Relaxed point defects in NiRhSb2Er2 (P-4m2)

Each is one defect in a periodic cell, named by the atoms that it adds and removes. Nearby atoms may have rearranged, and its site needn't be the most stable one. Unless it was free, the lattice is the bulk crystal's, which may come from another functional.

One Rh vacancy (Er16Ni8Rh7Sb16), relaxed in r2SCAN+rVV10:
47
Lattice="0 8.9741 -6.363 8.9741 0 -6.363 0 -8.9741 -6.363" pbc="T T T"
Rh 6.747 2.244 -15.885
Er 8.969 -2.262 -14.29
Er 4.492 -2.225 -14.29
Sb 6.763 0.02 -14.28
Er 4.494 2.244 -14.316
Sb 6.763 4.467 -14.28
Er 8.969 6.749 -14.29
Sb 2.244 0 -14.238
Ni 0.018 -0.003 -12.713
Ni 4.469 -0.003 -12.713
Ni 8.971 0.018 -12.739
Ni 8.971 4.469 -12.739
Sb 8.929 -6.731 -11.219
Er 6.712 -4.482 -11.162
Sb 4.467 -2.212 -11.171
Er 6.749 -0.005 -11.162
Sb 4.532 2.244 -11.219
Er 6.749 4.492 -11.162
Er 2.244 -4.48 -11.136
Er 2.244 0.145 -11.052
Er 2.244 4.342 -11.052
Rh 2.244 -2.227 -9.567
Rh 6.731 -2.244 -9.544
Rh 6.714 2.244 -9.522
Rh 6.731 6.731 -9.544
Er 0.145 2.244 -8.036
Er 4.342 2.244 -8.036
Er 8.967 2.244 -7.953
Sb 2.244 -4.487 -7.875
Er 4.492 -2.262 -7.927
Sb 2.244 -0.045 -7.87
Sb 6.699 0.02 -7.917
Sb 2.244 4.532 -7.87
Sb 6.699 4.467 -7.917
Ni 4.49 0.018 -6.376
Ni 4.49 4.469 -6.376
Ni 0.018 -4.484 -6.35
Ni 4.469 -4.484 -6.35
Sb 0 2.244 -4.851
Sb 4.487 2.244 -4.851
Sb 0.02 -2.276 -4.809
Sb 4.467 -2.276 -4.809
Er 2.244 -0.007 -4.773
Er 6.712 -0.005 -4.799
Sb 0.02 6.763 -4.809
Rh 2.244 -2.26 -3.204
Rh 2.244 2.244 -3.181
